Relaxed point defects in ZnSc4HfAs6O24 (Imm2)

Each is one defect in a periodic cell, named by the atoms that it adds and removes. Nearby atoms may have rearranged, and its site needn't be the most stable one. Unless it was free, the lattice is the bulk crystal's, which may come from another functional.

One O vacancy (As12Hf2O47Sc8Zn2), relaxed in r2SCAN:
71
Lattice="-6.7051 -6.7039 0 6.7051 -6.7039 0 -3.3525 16.7599 9.1992" pbc="T T T"
As 0.11 -6.712 0.024
Hf 3.363 -3.352 0.046
Hf -3.346 -3.345 0.031
As -6.421 -6.69 0.079
O -1.246 -10.051 0.431
O 1.266 -10.083 0.424
O -1.251 -3.353 0.434
O 1.263 -3.32 0.436
O 1.362 -6.711 1.148
O -1.15 -6.717 1.151
O -1.088 0.013 1.181
As -6.693 -3.367 1.56
As 0.006 -3.334 1.568
Zn -3.186 0.003 1.55
Zn -3.081 -6.707 1.656
O -3.343 -4.589 1.915
O 3.373 -4.585 1.903
O -3.339 -2.117 1.901
O 3.369 -2.115 1.918
O 0 -4.59 2.672
O -6.693 -2.116 2.672
O 0.053 -2.07 2.665
O 0.069 2.075 2.66
Sc 0.031 -6.707 3.042
As -3.342 -3.344 3.078
Sc -0.118 0.007 3.124
As -3.333 3.344 3.086
O 2.034 0.006 3.415
O -2.131 -0.003 3.535
O 4.618 0.006 3.526
O -4.693 -0.008 3.603
O -2.081 -3.332 4.191
O -4.6 3.331 4.183
O -2.069 3.333 4.189
O 2.108 3.375 4.199
As -3.398 -0.006 4.635
As 3.285 0.008 4.552
Sc -6.688 3.346 4.631
Sc 0.011 3.362 4.636
O -0.03 5.431 5.049
O -0.028 -1.249 5.059
O -6.735 1.263 5.051
O -0.028 1.268 5.051
O -3.414 5.461 5.694
O -3.409 7.954 5.705
O -3.345 -1.25 5.777
O -3.351 1.251 5.762
As -0.016 6.698 6.137
Sc -3.368 3.355 6.241
As -6.721 6.716 6.161
Sc -3.34 10.056 6.182
O -5.467 3.355 6.511
O 1.265 3.35 6.584
O -1.247 3.357 6.592
O -1.251 10.055 6.575
O -7.943 6.725 7.33
O -5.48 6.739 7.31
O -1.245 6.693 7.304
O 1.222 6.68 7.299
Sc -3.363 6.642 7.62
Sc 3.345 6.772 7.66
As -6.694 10.059 7.708
As 0.026 10.059 7.675
O -3.424 2.112 8.079
O -3.42 4.609 8.054
O -3.306 8.787 8.092
O -3.31 11.318 8.111
O 0.046 8.762 8.74
O 0.046 11.356 8.739
O -6.702 8.782 8.805
O -6.696 11.343 8.796
